Relaxed structures from a DFT study of Al at the Σ9 (114)[1-10] symmetric tilt grain boundary in fcc Rh

They can include metastable forms and reference structures, such as a clean host or a free molecule. Learned potentials proposed many of the starting structures, and made any amorphous part.

A slab (Rh216, net moment 4.2 μB), relaxed in r2SCAN with the first 32 atoms held:
216
Lattice="10.7498 0 0 5.3749 11.4019 0 0 0 37.09" pbc="T T F"
Rh 3.36 7.096 17.914
Rh 6.048 7.096 17.914
Rh 8.735 7.096 17.914
Rh 11.423 7.096 17.914
Rh 2.017 0.627 18.522
Rh 4.704 0.627 18.522
Rh 7.391 0.627 18.522
Rh 10.079 0.627 18.522
Rh 4.704 5.004 19.015
Rh 7.391 5.004 19.015
Rh 10.079 5.004 19.015
Rh 12.767 5.004 19.015
Rh 4.704 8.548 19.587
Rh 7.391 8.548 19.587
Rh 10.079 8.548 19.587
Rh 12.767 8.548 19.587
Rh 3.36 2.859 19.709
Rh 6.048 2.859 19.709
Rh 8.735 2.859 19.709
Rh 11.423 2.859 19.709
Rh 6.048 10.693 20.263
Rh 8.735 10.693 20.263
Rh 11.423 10.693 20.263
Rh 14.11 10.693 20.263
Rh 3.36 6.315 20.772
Rh 6.048 6.315 20.772
Rh 8.735 6.315 20.772
Rh 11.423 6.315 20.772
Rh 2.017 1.376 21.355
Rh 4.704 1.376 21.355
Rh 7.391 1.376 21.355
Rh 10.079 1.376 21.355
Rh 3.361 5.946 6.498
Rh 6.048 5.946 6.498
Rh 8.736 5.946 6.499
Rh 11.423 5.946 6.499
Rh 3.361 3.237 7.383
Rh 6.048 3.237 7.383
Rh 8.736 3.237 7.383
Rh 11.423 3.237 7.383
Rh 4.704 7.884 7.696
Rh 7.392 7.883 7.696
Rh 10.079 7.883 7.696
Rh 12.766 7.883 7.696
Rh 2.018 0.884 7.955
Rh 4.705 0.884 7.955
Rh 7.393 0.884 7.955
Rh 10.08 0.884 7.955
Rh 4.705 5.325 8.581
Rh 7.392 5.324 8.581
Rh 10.08 5.324 8.581
Rh 12.767 5.324 8.581
Rh 6.049 9.921 8.885
Rh 8.736 9.921 8.886
Rh 11.423 9.921 8.886
Rh 14.111 9.921 8.885
Rh 2.017 2.853 9.573
Rh 4.705 2.853 9.573
Rh 7.392 2.853 9.573
Rh 10.08 2.853 9.573
Rh 6.049 7.317 9.898
Rh 8.736 7.317 9.897
Rh 11.424 7.317 9.897
Rh 14.111 7.317 9.898
Rh 2.017 0.309 10.415
Rh 4.705 0.308 10.415
Rh 7.392 0.309 10.415
Rh 10.079 0.309 10.415
Rh 3.361 4.775 10.81
Rh 6.048 4.775 10.81
Rh 8.736 4.775 10.81
Rh 11.423 4.775 10.81
Rh 4.705 9.21 11.216
Rh 7.393 9.21 11.216
Rh 10.08 9.21 11.216
Rh 12.768 9.21 11.216
Rh 3.361 2.222 11.752
Rh 6.048 2.222 11.752
Rh 8.736 2.222 11.752
Rh 11.423 2.222 11.752
Rh 4.705 6.69 12.119
Rh 7.392 6.69 12.119
Rh 10.079 6.69 12.119
Rh 12.767 6.69 12.119
Rh 6.048 11.08 12.632
Rh 8.736 11.079 12.632
Rh 11.423 11.079 12.632
Rh 14.11 11.08 12.632
Rh 2.017 4.148 13.04
Rh 4.705 4.148 13.04
Rh 7.392 4.148 13.04
Rh 10.08 4.148 13.04
Rh 6.048 8.591 13.503
Rh 8.736 8.591 13.503
Rh 11.423 8.591 13.503
Rh 14.111 8.591 13.503
Rh 2.017 1.557 13.975
Rh 4.704 1.557 13.975
Rh 7.392 1.557 13.975
Rh 10.079 1.558 13.975
Rh 3.36 6.08 14.351
Rh 6.048 6.08 14.351
Rh 8.735 6.08 14.351
Rh 11.422 6.08 14.351
Rh 7.393 10.46 14.943
Rh 10.08 10.459 14.943
Rh 12.767 10.46 14.943
Rh 15.455 10.46 14.943
Rh 3.361 3.476 15.217
Rh 6.048 3.476 15.217
Rh 8.736 3.476 15.217
Rh 11.423 3.476 15.217
Rh 4.704 7.988 15.782
Rh 7.391 7.988 15.782
Rh 10.079 7.988 15.782
Rh 12.766 7.988 15.782
Rh 0.673 0.943 16.233
Rh 3.361 0.943 16.233
Rh 6.048 0.943 16.233
Rh 8.736 0.943 16.233
Rh 4.704 5.368 16.478
Rh 7.391 5.368 16.478
Rh 10.079 5.368 16.479
Rh 12.766 5.368 16.478
Rh 2.017 2.934 17.415
Rh 4.705 2.934 17.415
Rh 7.392 2.934 17.415
Rh 10.079 2.934 17.415
Rh 6.047 9.837 17.381
Rh 8.735 9.837 17.381
Rh 11.422 9.837 17.381
Rh 14.11 9.837 17.381
Rh 2.016 4.139 21.918
Rh 4.703 4.139 21.918
Rh 7.391 4.139 21.918
Rh 10.078 4.139 21.918
Rh 6.048 8.629 21.876
Rh 8.735 8.629 21.876
Rh 11.423 8.629 21.876
Rh 14.11 8.629 21.876
Rh 6.047 11.062 22.809
Rh 8.735 11.062 22.809
Rh 11.422 11.062 22.809
Rh 14.109 11.062 22.809
Rh 4.704 6.648 23.067
Rh 7.391 6.648 23.067
Rh 10.079 6.648 23.067
Rh 12.766 6.648 23.067
Rh 3.36 2.279 23.474
Rh 6.047 2.279 23.474
Rh 8.735 2.279 23.474
Rh 11.422 2.279 23.474
Rh 4.704 9.169 24.077
Rh 7.391 9.169 24.077
Rh 10.079 9.169 24.077
Rh 12.766 9.169 24.077
Rh 3.361 4.753 24.35
Rh 6.048 4.753 24.35
Rh 8.735 4.753 24.35
Rh 11.423 4.753 24.35
Rh 2.016 0.362 24.935
Rh 4.704 0.362 24.935
Rh 7.391 0.362 24.935
Rh 10.079 0.362 24.935
Rh 6.048 7.27 25.341
Rh 8.735 7.27 25.341
Rh 11.422 7.27 25.341
Rh 14.11 7.27 25.341
Rh 2.016 2.875 25.753
Rh 4.704 2.875 25.753
Rh 7.391 2.875 25.753
Rh 10.079 2.875 25.753
Rh 6.047 9.842 26.273
Rh 8.735 9.842 26.273
Rh 11.422 9.842 26.273
Rh 14.11 9.842 26.273
Rh 4.704 5.375 26.63
Rh 7.391 5.375 26.63
Rh 10.078 5.375 26.63
Rh 12.766 5.375 26.63
Rh 0.673 0.958 27.148
Rh 3.36 0.958 27.148
Rh 6.048 0.958 27.148
Rh 8.735 0.958 27.148
Rh 4.703 7.887 27.569
Rh 7.39 7.887 27.569
Rh 10.078 7.887 27.569
Rh 12.765 7.887 27.569
Rh 3.36 3.464 27.984
Rh 6.047 3.464 27.984
Rh 8.735 3.464 27.984
Rh 11.422 3.464 27.984
Rh 7.392 10.46 28.474
Rh 10.079 10.46 28.474
Rh 12.767 10.46 28.474
Rh 15.454 10.46 28.474
Rh 3.36 6.037 28.925
Rh 6.048 6.037 28.925
Rh 8.735 6.037 28.925
Rh 11.423 6.037 28.925
Rh 2.017 1.623 29.428
Rh 4.705 1.623 29.428
Rh 7.392 1.623 29.428
Rh 10.079 1.623 29.428
Rh 6.048 8.568 29.725
Rh 8.736 8.568 29.725
Rh 11.423 8.568 29.725
Rh 14.11 8.568 29.725
Rh 2.017 4.142 30.102
Rh 4.704 4.142 30.102
Rh 7.391 4.142 30.102
Rh 10.079 4.142 30.102
Rh 6.048 11.107 30.59
Rh 8.735 11.107 30.59
Rh 11.423 11.107 30.59
Rh 14.11 11.107 30.59
